Relaxed structures from a DFT study of these cases:
- an O vacancy with 2 La in place of 2 Hf beside it near the interface of amorphous HfO2 on amorphous In2O3
- an O vacancy near the interface of amorphous HfO2 on amorphous In2O3

They can include metastable forms and reference structures, such as a clean host or a free molecule. Learned potentials proposed many of the starting structures, and made any amorphous part.

A periodic cell (Hf38In52La2O157, charge +2), relaxed in r2SCAN:
249
Lattice="11 0 0 0 11 0 0 0 26.2338" pbc="T T T"
O 10.872 9.463 0.037
Hf 7.695 8.123 0.223
Hf 5.541 5.482 0.325
O 9.479 7.127 0.297
O 5.798 9.468 0.266
In 9.755 0.181 0.611
O 1.051 0.793 0.561
O 10.916 4.57 0.553
O 3.851 6.45 0.559
O 7.69 0.862 0.727
In 1.784 5.673 0.657
O 2.68 3.672 0.979
O 2.735 9.636 1.141
In 0.744 2.809 1.293
In 5.715 0.35 1.388
In 4.315 8.298 1.428
O 3.775 1.283 1.582
O 6.472 7.204 1.655
O 8.665 9.366 1.653
O 9.889 1.937 1.839
In 10.718 8.405 1.939
In 7.936 2.875 2.029
O 5.56 4.623 2.104
O 1.526 7.322 2.129
In 2.137 0.164 2.45
O 6.107 2.035 2.618
In 4.179 3.086 2.69
O 1.111 4.998 2.919
O 8.222 4.73 3.057
O 0.231 10.222 3.14
O 1.399 2.028 3.223
O 5.643 10.171 3.209
In 7.498 9.183 3.325
O 4.272 7.534 3.428
In 10.138 5.369 3.507
In 6.467 5.973 3.45
O 9.979 7.464 3.683
In 10.319 1.412 3.854
In 2.411 6.527 3.897
O 8.296 2.014 4.055
O 3.525 4.556 4.181
O 2.762 10.585 4.447
In 6.384 0.976 4.515
O 7.159 7.601 4.522
O 4.371 2.057 4.608
O 10.465 3.471 4.567
In 1.589 3.674 4.63
In 4.321 9.09 4.875
O 7.976 10.46 4.875
In 0.919 9.708 5.149
In 8.351 3.64 5.431
O 6.45 5.059 5.398
O 2.316 8.107 5.41
O 1.36 5.63 5.639
In 9 7.541 5.609
O 10.74 0.532 5.671
O 9.328 5.518 5.673
In 4.83 3.766 5.796
In 3.256 0.938 6.05
O 6.722 2.462 6.123
O 5.195 10.756 6.078
O 1.852 2.621 6.403
O 10.432 8.899 6.464
In 9.046 10.576 6.615
O 4.722 7.952 6.67
In 10.839 4.992 7.052
In 6.122 6.351 7.12
In 2.722 6.768 7.11
O 7.698 7.91 7.203
O 9.7 3.128 7.314
O 4.268 5.223 7.284
O 4.252 2.351 7.421
O 1.926 10.884 7.393
In 0.369 1.601 7.497
In 6.06 1.343 7.706
In 5.883 9.325 7.867
O 7.482 10.791 7.997
O 1.669 5.089 8.185
O 10.239 6.564 8.347
O 10.188 0.077 8.361
In 3.02 3.608 8.523
O 7.384 5.169 8.543
In 0.307 9.153 8.536
O 1.852 7.725 8.815
O 4.767 10.916 8.835
In 8.37 7.145 9.112
O 6.06 7.603 9.096
In 8.749 3.421 9.239
O 1.573 2.137 9.303
In 2.717 0.308 9.376
O 6.715 2.408 9.418
O 10.556 4.219 9.816
In 0.717 5.961 9.82
O 9.597 8.854 9.792
In 8.751 10.81 10.01
In 6.123 4.475 10.106
O 4.15 4.005 10.205
O 1.348 10.031 10.241
In 5.676 0.878 10.613
O 9.388 1.783 10.595
O 6.806 10.113 10.668
O 3.702 0.94 11.124
In 0.427 2.832 11.102
In 5.881 7.847 11.12
In 2.219 8.42 11.147
O 7.947 4.265 11.167
O 8.006 7.201 11.23
O 3.818 7.179 11.255
O 1.678 4.757 11.516
O 0.488 7.196 11.493
O 5.813 5.706 11.831
In 9.71 8.283 11.949
In 3.707 5.144 11.985
O 8.993 10.291 12.196
In 8.351 2.62 12.342
O 6.634 1.393 12.371
O 1.166 1.748 12.8
O 10.281 3.703 12.807
In 7.767 5.717 12.845
In 3.241 1.839 12.89
O 5.963 8.78 12.94
In 0.306 5.54 13.049
O 2.827 8.927 13.046
In 7.024 10.462 13.014
O 4.476 3.414 13.197
O 9.544 6.719 13.48
O 10.992 9.052 13.624
O 9.294 1.714 13.991
O 7.334 3.731 14.053
In 9.8 10.731 14.069
O 3.846 5.726 14.157
In 1.771 10.16 14.232
O 3.475 0.359 14.329
O 1.429 4.136 14.357
La 4.478 7.956 14.414
Hf 0.188 2.606 14.56
O 6.567 6.209 14.562
Hf 5.407 4.375 14.759
O 0.83 6.539 14.888
O 8.643 9.125 14.855
O 7.106 0.42 15.016
O 0.433 0.497 15.138
Hf 10.427 7.936 15.349
Hf 8.039 2.354 15.59
O 9.726 3.667 15.682
Hf 2.406 5.417 15.651
O 1.344 8.913 15.904
O 3.533 3.659 15.993
O 6.114 8.62 15.973
La 4.862 0.857 16.057
O 6.055 2.877 16.116
O 9.101 6.526 16.257
O 3.193 7.199 16.437
O 9.146 0.854 16.543
Hf 7.039 6.95 16.476
O 0.884 2.35 16.604
Hf 7.981 10.107 16.56
O 5.579 5.439 16.699
O 10.057 9.425 16.941
Hf 9.361 4.776 17.312
Hf 0.059 0.673 17.444
O 1.652 4.949 17.443
O 8.029 3.283 17.516
O 6.272 10.787 17.539
O 3.324 0.977 17.67
Hf 2.493 3.021 17.714
Hf 2.083 8.279 17.685
O 7.842 8.39 17.807
Hf 6.194 4.052 17.974
O 0.363 7.284 18.059
O 7.566 5.667 18.246
O 1.214 10.164 18.267
O 4.427 3.238 18.554
O 10.524 4.389 18.838
O 8.457 10.388 18.843
Hf 9.866 8.658 18.901
O 1.403 1.64 19.038
O 10.019 1.508 19.052
O 3.295 9.088 19.128
Hf 6.519 9.697 19.161
O 2.9 6.558 19.331
Hf 2.849 0.11 19.45
Hf 1.077 5.74 19.416
O 5.804 7.84 19.372
O 2.134 3.887 19.681
O 8.993 7.201 19.939
O 4.938 10.732 19.975
O 6.06 4.474 20.071
Hf 0.167 2.876 20.164
Hf 7.088 6.395 20.226
O 10.351 9.886 20.418
Hf 8.904 0.57 20.482
Hf 4.084 3.565 20.535
Hf 3.973 7.678 20.492
O 7.166 1.777 20.64
O 0.431 7.441 20.609
O 3.586 1.648 20.866
O 7.172 10.213 21.091
O 0.233 4.888 21.212
O 8.393 5.11 21.281
O 1.85 10.697 21.285
O 9.546 2.455 21.372
O 5.407 6.66 21.499
Hf 5.615 0.741 21.602
Hf 7.42 3.471 21.848
Hf 0.78 9.063 21.793
O 3.195 4.72 21.936
Hf 9.838 6.513 21.863
O 1.04 2.441 22.031
O 7.76 7.556 22.031
O 2.742 8.038 22.034
O 5.343 2.824 22.17
O 9.271 0.126 22.461
O 9.961 8.484 22.699
Hf 2.448 1.034 22.841
O 4.217 10.879 22.759
Hf 8.024 9.536 22.917
Hf 1.302 4.416 23.025
O 6.418 4.785 23.181
O 0.651 6.456 23.178
Hf 10.219 1.771 23.319
Hf 6.42 6.8 23.388
O 6.748 0.312 23.533
O 8.199 2.793 23.534
Hf 4.404 4.393 23.6
O 6.139 8.827 23.666
O 2.974 2.811 23.803
O 0.793 0.562 23.872
O 9.22 6.239 23.928
O 1.117 8.992 23.871
O 4.514 6.433 23.98
Hf 2.581 7.282 24.023
O 10.771 3.641 24.075
O 2.482 5.199 24.493
Hf 5.001 10.286 24.564
Hf 10.437 7.834 24.727
O 8.57 9.02 24.841
O 3.127 0.431 24.891
O 3.478 8.899 24.934
O 9.342 1.143 25.051
Hf 7.406 1.776 25.107
In 9.395 4.726 25.37
O 6.857 6.556 25.418
O 4.966 3.886 25.5
O 5.464 1.132 25.581
O 1.223 7.261 25.635
Hf 1.757 10.101 25.55
In 3.56 2.251 25.864
O 7.809 3.601 26.202

A periodic cell (Hf38In52La2O157, charge +2), relaxed in r2SCAN:
249
Lattice="11 0 0 0 11 0 0 0 26.2338" pbc="T T T"
O 7.726 3.782 0.026
O 10.834 9.533 0.013
Hf 7.684 8.153 0.216
Hf 5.76 5.42 0.343
O 9.507 7.169 0.26
O 5.787 9.448 0.318
O 10.972 4.618 0.423
O 4.008 6.363 0.449
In 1.852 5.678 0.463
O 0.971 0.873 0.617
In 9.754 0.272 0.68
O 7.654 0.972 0.773
O 2.683 3.707 1.005
O 2.707 9.731 1.123
In 4.126 8.25 1.257
In 5.662 0.351 1.43
In 0.704 2.942 1.419
O 3.724 1.309 1.615
O 6.649 7.038 1.588
O 8.637 9.417 1.617
O 9.834 2.051 1.943
In 10.758 8.322 1.85
O 1.597 7.239 1.975
In 7.844 2.9 2.08
O 5.58 4.571 2.136
In 2.062 0.194 2.472
O 6.048 2.009 2.697
In 4.161 3.086 2.716
O 0.94 4.757 2.916
O 0.186 10.146 3.039
O 8.147 4.709 3.208
O 1.285 1.982 3.312
O 4.31 7.466 3.287
In 7.476 9.266 3.279
O 5.589 10.202 3.258
In 6.253 6.064 3.466
In 10.091 5.37 3.594
In 2.35 6.424 3.708
O 10.009 7.472 3.672
In 10.222 1.521 3.977
O 8.195 2.029 4.135
O 3.472 4.559 4.16
O 7.082 7.675 4.443
O 2.656 10.57 4.482
In 6.294 0.963 4.607
In 1.565 3.617 4.645
O 4.27 2.045 4.664
In 4.24 9.054 4.757
O 10.382 3.498 4.908
O 7.904 10.46 4.905
In 0.774 9.581 4.995
O 2.247 8.041 5.153
In 8.078 3.776 5.319
O 6.266 5.115 5.409
O 1.258 5.617 5.523
In 8.863 7.599 5.546
O 10.707 0.483 5.687
O 9.155 5.583 5.697
In 4.715 3.731 5.852
In 3.178 0.873 6.111
O 5.083 10.703 6.097
O 6.611 2.496 6.211
O 1.815 2.571 6.427
O 10.328 8.88 6.424
O 4.574 7.915 6.571
In 8.987 10.585 6.627
In 10.737 4.826 6.835
In 2.603 6.722 6.87
O 7.54 7.918 7.148
In 5.926 6.347 7.199
O 4.088 5.19 7.282
In 0.311 1.614 7.536
O 4.156 2.331 7.507
O 1.847 10.876 7.534
O 9.782 3.127 7.679
In 5.723 9.368 7.782
In 6.006 1.445 7.896
O 7.4 10.834 8
O 1.464 4.965 8.092
O 10.112 0.107 8.386
O 1.533 7.664 8.361
O 9.78 5.915 8.54
In 0.382 9.357 8.479
In 2.902 3.61 8.571
O 7.124 5.154 8.617
O 4.71 10.906 8.918
In 8.159 7.21 9.037
O 5.869 7.689 9.059
O 1.489 2.096 9.384
In 9.015 3.985 9.445
In 2.698 0.278 9.488
In 0.625 6.16 9.53
O 9.605 8.768 9.57
O 6.421 2.339 9.711
In 8.621 10.836 9.919
In 5.97 4.353 10.187
O 3.874 4.224 10.289
O 1.395 9.895 10.306
O 9.28 1.904 10.574
O 10.856 4.456 10.586
O 6.743 10.002 10.693
In 5.589 0.727 10.835
In 0.26 2.482 11.124
O 7.928 7.293 11.117
In 5.7 7.999 11.111
O 3.605 1.02 11.217
O 7.907 4.3 11.264
O 3.588 7.329 11.323
O 0.548 7.02 11.383
O 5.753 5.845 11.699
In 9.732 8.257 11.677
In 2.002 8.577 11.799
O 9.095 10.287 11.933
In 3.745 5.364 12.102
In 8.258 2.587 12.431
O 6.711 1.179 12.503
O 1.86 4.194 12.589
In 10.979 5.421 12.716
In 7.597 5.888 12.718
O 0.915 1.375 12.766
In 3.124 2.1 12.868
O 10.249 3.532 13.015
O 4.624 3.508 13.116
O 6.108 8.652 13.065
O 0.236 8.915 13.165
In 7.303 10.293 13.164
O 9.425 6.788 13.298
O 3.151 9.227 13.354
In 10.327 10.748 13.531
O 9.265 1.497 14.019
O 1.831 3.738 14.014
O 7.324 3.567 14.172
O 3.879 5.792 14.218
O 3.201 0.997 14.526
Hf 0.162 2.442 14.564
O 6.598 6.107 14.557
O 0.712 6.185 14.601
O 8.933 9.389 14.606
La 4.618 8.006 14.723
In 2.053 10.277 14.689
Hf 5.389 4.273 14.821
O 7.069 0.32 15.125
Hf 10.306 7.768 15.079
O 0.377 0.429 15.245
Hf 8.001 2.192 15.62
Hf 2.337 5.432 15.581
O 0.909 8.739 15.704
O 9.798 3.38 15.761
O 3.561 3.771 15.996
O 9.196 6.118 15.979
La 4.814 0.696 16.09
O 6.027 2.793 16.22
O 6.615 8.502 16.186
O 3.455 9.671 16.217
Hf 7.289 6.697 16.385
O 1.054 2.4 16.52
O 3.088 7.034 16.451
Hf 8.062 10.037 16.514
O 9.165 0.74 16.681
O 5.706 5.417 16.718
O 9.342 8.445 16.954
Hf 9.473 4.602 17.306
Hf 2.142 8.555 17.323
O 1.611 4.931 17.401
Hf 0.05 0.875 17.471
O 8.068 3.205 17.541
O 6.371 10.769 17.598
Hf 2.58 3.072 17.718
O 3.417 1.093 17.852
Hf 6.275 4.034 18.002
O 0.703 10.087 18.02
O 0.617 7.313 18.076
O 7.738 5.667 18.21
O 4.471 3.373 18.563
O 8.499 10.041 18.783
O 10.597 4.418 18.885
Hf 10.192 8.652 18.923
O 1.364 1.629 19.058
O 9.956 1.607 19.076
O 5.975 7.901 19.146
O 3.002 9.167 19.137
Hf 6.494 9.786 19.249
Hf 1.226 5.807 19.352
Hf 2.901 0.219 19.568
O 3.139 6.357 19.568
O 2.171 3.867 19.671
O 9.019 7.327 19.868
O 6.14 4.546 20.087
Hf 0.187 2.94 20.203
Hf 7.166 6.474 20.201
O 4.874 10.571 20.174
Hf 3.991 7.83 20.424
Hf 8.947 0.568 20.491
Hf 4.127 3.686 20.531
O 10.425 10.021 20.458
O 7.167 1.825 20.623
O 0.441 7.559 20.552
O 3.698 1.719 20.835
O 7.235 10.323 21.11
O 0.301 4.973 21.196
O 8.466 5.18 21.243
O 1.86 10.837 21.349
O 9.545 2.495 21.401
O 5.482 6.887 21.387
Hf 5.648 0.828 21.687
Hf 7.459 3.547 21.817
Hf 9.893 6.593 21.825
Hf 0.827 9.157 21.79
O 3.202 4.735 21.969
O 7.817 7.624 22.019
O 2.786 8.158 21.98
O 1.064 2.52 22.059
O 5.379 2.899 22.196
O 9.273 0.209 22.487
O 10.001 8.572 22.683
O 4.21 0.006 22.828
Hf 2.425 1.126 22.928
Hf 8.072 9.595 22.933
Hf 1.316 4.501 23.011
O 6.418 4.915 23.076
O 0.723 6.577 23.11
Hf 6.388 6.918 23.328
Hf 10.193 1.867 23.37
O 6.742 0.437 23.552
O 8.164 2.91 23.57
Hf 4.432 4.46 23.607
O 6.151 8.947 23.634
O 2.987 2.888 23.849
O 4.483 6.524 23.82
O 1.163 9.122 23.84
O 0.764 0.684 23.949
O 9.313 6.312 23.891
O 10.748 3.748 24.021
Hf 2.595 7.38 23.963
O 2.49 5.289 24.506
Hf 4.987 10.345 24.594
Hf 10.463 7.916 24.698
O 8.577 9.066 24.826
O 3.1 0.493 24.939
O 3.5 8.944 24.974
O 9.296 1.259 25.107
Hf 7.361 1.878 25.138
O 6.872 6.622 25.319
In 9.385 4.821 25.356
O 5.043 3.88 25.46
O 5.448 1.144 25.637
O 1.259 7.386 25.584
Hf 1.713 10.179 25.584
In 3.553 2.311 25.9

A periodic cell (Hf38In52La2O157, charge +3, net moment 1 μB), relaxed in r2SCAN:
249
Lattice="11 0 0 0 11 0 0 0 26.2338" pbc="T T T"
O 10.873 9.482 0.032
Hf 7.702 8.16 0.209
O 5.839 9.492 0.241
Hf 5.531 5.512 0.322
O 9.501 7.155 0.316
O 10.936 4.582 0.548
In 9.763 0.197 0.629
O 1.067 0.784 0.566
In 1.823 5.667 0.611
O 3.865 6.494 0.639
O 7.702 0.896 0.741
O 2.692 3.672 0.982
In 0.747 2.794 1.232
O 2.731 9.583 1.187
In 5.737 0.368 1.383
In 4.406 8.353 1.506
O 3.792 1.281 1.575
O 8.658 9.395 1.645
O 6.486 7.265 1.683
O 9.897 1.963 1.85
In 10.67 8.42 1.921
In 7.941 2.908 2.046
O 5.61 4.628 2.09
O 1.538 7.362 2.166
In 2.154 0.171 2.454
O 6.124 2.035 2.647
In 4.207 3.098 2.663
O 1.15 5.182 2.863
O 8.228 4.755 3.115
O 5.591 10.114 3.138
O 0.237 10.218 3.097
O 1.402 2.066 3.19
In 7.467 9.18 3.3
In 10.16 5.4 3.518
In 6.433 6.013 3.462
O 4.347 7.531 3.499
O 9.997 7.49 3.696
In 10.339 1.487 3.873
In 2.505 6.541 3.928
O 8.32 2.068 4.087
O 3.559 4.595 4.141
In 6.388 1.003 4.53
O 7.158 7.627 4.547
O 2.736 10.582 4.458
O 4.311 2.105 4.585
O 10.541 3.548 4.598
In 1.663 3.682 4.583
O 7.978 10.49 4.802
In 4.36 9.121 4.95
In 0.892 9.65 5.07
In 8.294 3.71 5.408
O 6.432 5.091 5.4
O 2.352 8.116 5.415
O 10.774 0.514 5.642
O 1.414 5.624 5.626
In 8.977 7.546 5.61
O 9.343 5.533 5.712
In 4.829 3.766 5.793
In 3.236 0.944 6.04
O 5.181 10.856 6.01
O 6.693 2.504 6.131
O 1.829 2.635 6.393
O 10.438 8.874 6.452
In 9.066 10.581 6.539
O 4.766 8.03 6.763
In 10.911 4.851 6.945
In 6.096 6.345 7.139
In 2.73 6.772 7.099
O 9.731 3.077 7.342
O 4.24 5.225 7.258
O 7.734 7.849 7.272
O 4.233 2.348 7.415
In 0.377 1.582 7.494
O 1.913 10.905 7.461
In 6.034 1.327 7.703
O 7.51 10.828 7.873
In 6.001 9.271 8.11
O 1.647 5.034 8.183
O 10.188 0.058 8.341
In 3.027 3.595 8.519
O 7.353 5.044 8.537
O 10.155 6.169 8.487
In 0.391 9.257 8.513
O 1.744 7.683 8.714
O 4.738 10.901 8.808
O 6.035 7.367 9.11
In 8.702 3.381 9.213
In 8.331 7.025 9.155
O 1.538 2.162 9.34
In 2.732 0.34 9.417
O 6.699 2.29 9.475
O 9.656 8.739 9.7
In 0.864 5.984 9.839
O 10.416 4.388 9.919
In 8.758 10.742 9.923
In 6.091 4.399 10.134
O 4.113 3.997 10.218
O 6.808 9.844 10.227
O 1.391 10.019 10.283
In 5.727 0.62 10.641
O 9.441 1.781 10.566
In 0.401 2.837 11.102
In 5.831 7.756 11.108
O 3.755 0.876 11.161
O 7.901 4.195 11.176
O 3.728 7.15 11.162
O 7.988 7.153 11.246
In 2.206 8.476 11.332
O 1.659 4.715 11.501
O 0.513 7.172 11.52
O 5.786 5.688 11.874
In 9.711 8.245 11.861
In 3.69 5.153 11.986
O 8.964 10.238 12.056
O 6.759 1.132 12.332
In 8.313 2.546 12.319
O 1.137 1.722 12.8
O 10.261 3.71 12.782
In 7.765 5.646 12.839
O 5.8 8.982 12.75
In 3.234 1.84 12.874
In 0.282 5.536 13.042
O 4.47 3.414 13.205
O 2.862 8.89 13.209
In 7.151 10.338 13.313
O 9.512 6.762 13.469
O 0.069 9.058 13.551
In 9.996 10.806 13.798
O 9.304 1.714 13.989
O 7.318 3.696 14.022
O 3.834 5.749 14.17
O 1.439 4.145 14.335
In 1.846 10.181 14.344
O 3.489 0.434 14.373
La 4.595 7.947 14.389
Hf 0.2 2.632 14.576
O 6.582 6.199 14.567
O 8.647 9.373 14.686
Hf 5.386 4.395 14.758
O 0.763 6.533 14.894
O 7.074 0.539 15.109
O 0.454 0.502 15.164
Hf 10.361 7.934 15.226
Hf 8.052 2.389 15.604
Hf 2.37 5.452 15.625
O 9.739 3.715 15.665
O 6.287 8.686 15.835
O 3.535 3.715 16.005
O 1.29 8.859 15.959
La 4.855 0.954 16.104
O 6.071 2.962 16.141
O 9.071 6.564 16.224
O 3.083 7.378 16.351
Hf 7.052 6.977 16.496
Hf 8.002 10.171 16.547
O 9.171 0.913 16.584
O 0.889 2.409 16.607
O 5.549 5.524 16.726
O 10.016 9.339 16.837
Hf 9.382 4.815 17.313
O 1.665 5.016 17.441
Hf 0.074 0.755 17.463
O 8.047 3.343 17.521
O 6.259 10.776 17.524
O 3.301 1.029 17.688
Hf 2.502 3.09 17.729
Hf 2.064 8.308 17.813
O 7.824 8.422 17.831
Hf 6.199 4.117 17.979
O 0.346 7.314 18.149
O 1.209 10.194 18.221
O 7.588 5.712 18.251
O 4.44 3.278 18.562
O 10.539 4.422 18.846
O 8.47 10.436 18.81
Hf 9.809 8.675 18.857
O 1.404 1.694 19.048
O 10.028 1.551 19.076
O 3.281 9.148 19.218
Hf 6.525 9.732 19.162
O 2.877 6.654 19.285
O 5.795 7.877 19.392
Hf 2.864 0.173 19.477
Hf 1.069 5.769 19.46
O 2.157 3.943 19.694
O 9.023 7.215 19.948
O 4.96 10.806 19.956
O 6.067 4.518 20.075
Hf 0.171 2.911 20.196
Hf 7.105 6.429 20.244
O 10.346 9.87 20.391
Hf 8.917 0.589 20.483
Hf 3.981 7.691 20.524
O 7.186 1.803 20.647
Hf 4.101 3.599 20.55
O 0.482 7.416 20.704
O 3.586 1.686 20.879
O 7.191 10.237 21.085
O 0.235 4.891 21.244
O 8.4 5.133 21.288
O 1.84 10.735 21.288
O 9.552 2.474 21.393
O 5.421 6.68 21.524
Hf 5.632 0.771 21.608
Hf 0.775 9.091 21.798
Hf 7.444 3.489 21.86
Hf 9.852 6.528 21.889
O 1.053 2.462 22.049
O 3.211 4.757 21.956
O 7.775 7.577 22.031
O 2.762 8.053 22.062
O 5.361 2.849 22.172
O 9.299 0.133 22.454
O 9.976 8.498 22.712
O 4.23 10.899 22.754
Hf 2.453 1.044 22.858
Hf 8.039 9.554 22.915
Hf 1.313 4.429 23.058
O 6.436 4.797 23.198
Hf 10.233 1.776 23.333
O 0.633 6.442 23.252
Hf 6.456 6.809 23.408
O 6.767 0.327 23.528
O 8.217 2.818 23.552
Hf 4.426 4.408 23.615
O 6.157 8.837 23.663
O 2.988 2.827 23.814
O 0.801 0.573 23.879
O 9.192 6.259 23.942
O 1.133 9.001 23.876
O 4.548 6.438 24.03
Hf 2.605 7.301 24.041
O 10.789 3.642 24.102
O 2.5 5.216 24.532
Hf 5.017 10.298 24.558
Hf 10.462 7.841 24.737
O 8.587 9.032 24.836
O 3.134 0.423 24.903
O 3.506 8.91 24.937
O 9.351 1.146 25.059
Hf 7.422 1.793 25.115
In 9.4 4.735 25.369
O 6.874 6.571 25.446
O 4.973 3.902 25.518
O 5.478 1.149 25.574
Hf 1.781 10.073 25.577
O 1.266 7.321 25.672
In 3.576 2.249 25.861
O 7.83 3.612 26.217

A periodic cell (Hf38In52La2O157, charge +4), relaxed in r2SCAN:
249
Lattice="11 0 0 0 11 0 0 0 26.2338" pbc="T T T"
O 10.893 9.381 0.108
O 9.451 7.035 0.239
Hf 7.682 8.144 0.205
Hf 5.492 5.404 0.303
O 5.839 9.45 0.27
In 1.835 5.467 0.407
In 9.68 0.082 0.497
O 10.958 4.377 0.471
O 1.134 0.653 0.575
O 3.84 6.419 0.64
O 7.67 0.843 0.666
O 2.663 3.573 1.023
In 0.717 2.613 1.197
O 2.781 9.506 1.276
In 5.76 0.321 1.404
In 4.429 8.252 1.528
O 3.814 1.215 1.609
O 8.674 9.38 1.626
O 9.879 1.777 1.788
O 6.548 7.366 1.825
In 7.996 2.866 2.034
O 5.573 4.663 2.13
In 10.655 8.49 2.062
O 0.914 5.914 2.349
In 2.221 0.099 2.535
O 6.142 2.044 2.611
O 1.372 7.313 2.617
In 4.207 3.077 2.663
O 8.293 4.721 3.085
O 1.409 1.984 3.181
O 5.725 10.148 3.225
In 7.537 9.029 3.33
O 0.32 10.184 3.266
In 6.591 5.964 3.467
O 9.617 7.545 3.636
O 4.276 7.598 3.559
In 10.193 5.48 3.664
In 10.321 1.297 3.799
O 8.333 1.967 4.042
O 3.378 4.562 4.13
In 2.58 6.556 4.228
O 10.477 3.457 4.318
In 6.463 0.959 4.501
O 2.857 10.532 4.525
O 4.32 2.13 4.575
In 1.555 3.553 4.62
O 6.999 7.613 4.725
O 8.096 10.38 4.814
In 4.54 9.159 4.968
O 0.931 5.56 5.157
In 1.049 9.743 5.324
In 8.391 3.621 5.39
O 6.477 5.03 5.368
O 10.816 0.594 5.675
O 9.245 5.559 5.743
In 8.96 7.622 5.683
O 2.366 8.056 5.719
In 4.862 3.787 5.758
O 5.277 10.915 6.036
In 3.336 0.973 6.079
O 6.755 2.469 6.1
O 1.88 2.705 6.465
O 10.47 8.925 6.486
In 9.11 10.639 6.567
O 4.862 8.145 6.833
In 10.852 5.082 7.036
In 6.221 6.398 7.041
O 9.754 3.148 7.236
O 4.329 5.348 7.159
O 7.742 7.953 7.347
O 4.295 2.447 7.396
O 1.965 10.917 7.381
In 0.391 1.637 7.508
In 3.06 7.059 7.465
In 6.07 1.377 7.71
O 7.563 10.888 7.941
O 1.751 5.307 8.004
In 6.061 9.305 8.212
O 10.249 0.078 8.35
O 10.36 6.705 8.323
In 2.983 3.691 8.406
O 7.481 5.113 8.476
In 0.293 9.125 8.591
O 4.74 10.972 8.811
In 8.443 7.04 9.138
O 5.976 7.328 9.135
O 1.964 7.84 9.059
In 8.751 3.401 9.174
O 1.61 2.21 9.287
In 2.7 0.344 9.403
O 6.714 2.361 9.479
O 10.585 4.301 9.629
In 0.803 6.022 9.792
O 9.585 8.842 9.78
In 8.739 10.815 9.89
In 6.131 4.526 10.036
O 4.118 4.226 10.051
O 6.754 9.857 10.264
O 1.279 10.129 10.326
O 9.451 1.797 10.575
In 5.71 0.677 10.666
In 0.405 2.973 11.008
O 7.961 4.247 11.107
In 5.938 7.84 11.134
O 3.728 0.901 11.158
O 8.035 7.156 11.209
In 2.184 8.542 11.302
O 1.659 4.801 11.457
O 0.49 7.223 11.507
O 3.837 7.339 11.518
O 5.823 5.689 11.832
In 3.705 5.209 11.906
In 9.69 8.299 11.909
O 8.999 10.335 12.008
In 8.288 2.598 12.282
O 6.761 1.158 12.351
O 1.042 1.717 12.654
O 10.251 3.774 12.768
In 7.777 5.66 12.793
In 3.203 1.8 12.892
O 6.078 8.957 12.892
In 0.27 5.623 13.038
In 10.543 0.196 13.069
O 4.377 3.442 13.119
O 2.844 9.164 13.159
In 7.366 10.44 13.395
O 9.472 6.793 13.476
O 10.973 9.211 13.515
O 9.261 1.667 13.932
O 7.288 3.72 14.011
O 3.8 5.797 14.107
La 4.515 8.01 14.19
O 1.401 4.236 14.326
O 3.509 0.571 14.498
O 6.501 6.226 14.484
In 1.889 10.232 14.546
Hf 0.124 2.762 14.568
Hf 5.286 4.358 14.694
O 0.76 6.7 14.847
O 8.511 9.279 14.845
O 0.487 0.698 15.025
O 7.045 0.542 15.204
Hf 10.272 8.112 15.226
Hf 7.996 2.381 15.534
Hf 2.344 5.677 15.563
O 9.679 3.712 15.672
O 3.515 3.825 15.943
O 0.954 9.181 16.003
O 6.003 2.902 16.064
O 9.052 6.46 16.214
O 3.148 7.467 16.244
La 4.798 0.873 16.348
Hf 7.047 6.749 16.341
O 5.957 8.568 16.267
O 9.3 0.958 16.624
O 0.913 2.533 16.569
Hf 8.151 10.32 16.623
O 5.552 5.403 16.658
O 9.695 8.984 17.049
O 7.013 8.573 17.314
Hf 0.221 0.753 17.374
Hf 9.338 4.775 17.35
O 1.755 5.172 17.441
O 3.158 10.562 17.419
O 7.99 3.278 17.505
Hf 2.199 8.688 17.523
O 6.443 0.016 17.646
Hf 2.452 3.316 17.599
Hf 6.14 3.997 17.935
O 7.526 5.675 18.185
O 0.689 7.421 18.195
O 4.385 2.959 18.436
O 0.829 10.133 18.498
O 1.719 1.591 18.741
O 10.623 4.434 18.794
O 8.488 10.16 18.874
Hf 10.211 8.715 19.045
O 10.224 1.438 19.08
Hf 6.456 9.758 19.198
Hf 1.189 5.853 19.441
Hf 2.802 0.004 19.546
O 5.781 7.9 19.492
O 3.007 8.899 19.465
O 2.096 3.852 19.637
O 3.164 6.128 19.691
O 8.982 7.271 19.801
O 4.871 10.782 19.899
O 5.96 4.459 19.969
Hf 0.228 2.9 20.139
Hf 7.107 6.429 20.196
Hf 8.935 0.542 20.469
Hf 4.032 3.571 20.48
O 7.17 1.75 20.611
Hf 3.998 7.555 20.647
O 0.406 7.497 20.693
O 10.334 9.936 20.652
O 3.554 1.636 20.89
O 7.109 10.222 21.096
O 0.242 4.933 21.195
O 8.353 5.133 21.244
O 9.556 2.487 21.295
O 1.86 10.681 21.319
Hf 5.581 0.758 21.602
O 5.52 6.567 21.591
Hf 7.428 3.445 21.811
Hf 9.803 6.55 21.879
Hf 0.812 9.073 21.938
O 1.053 2.473 22.003
O 3.172 4.599 21.99
O 7.81 7.588 21.984
O 5.346 2.827 22.112
O 2.743 7.931 22.18
O 9.149 0.205 22.463
O 4.218 10.823 22.747
O 9.977 8.499 22.796
Hf 2.44 1.018 22.882
Hf 8.022 9.542 22.931
Hf 1.249 4.438 23.01
Hf 10.196 1.793 23.277
O 6.459 4.685 23.258
O 0.514 6.414 23.302
Hf 6.58 6.697 23.424
O 6.71 0.284 23.53
O 8.175 2.74 23.476
Hf 4.432 4.326 23.596
O 6.212 8.742 23.727
O 0.726 0.539 23.75
O 2.998 2.74 23.873
O 9.011 6.252 23.89
O 10.705 3.674 24.023
O 1.177 8.951 23.977
O 4.601 6.335 24.06
Hf 2.674 7.259 24.127
O 2.471 5.165 24.51
Hf 5.034 10.243 24.556
Hf 10.456 7.803 24.782
O 3.092 0.305 24.89
O 8.621 9.09 24.891
O 9.344 1.2 25.037
O 3.576 8.813 25.029
Hf 7.379 1.792 25.093
In 9.361 4.768 25.396
O 4.926 3.808 25.529
O 6.829 6.534 25.53
O 5.445 1.086 25.568
O 1.287 7.27 25.742
Hf 1.844 9.944 25.722
In 3.551 2.128 25.886
O 7.788 3.601 26.206
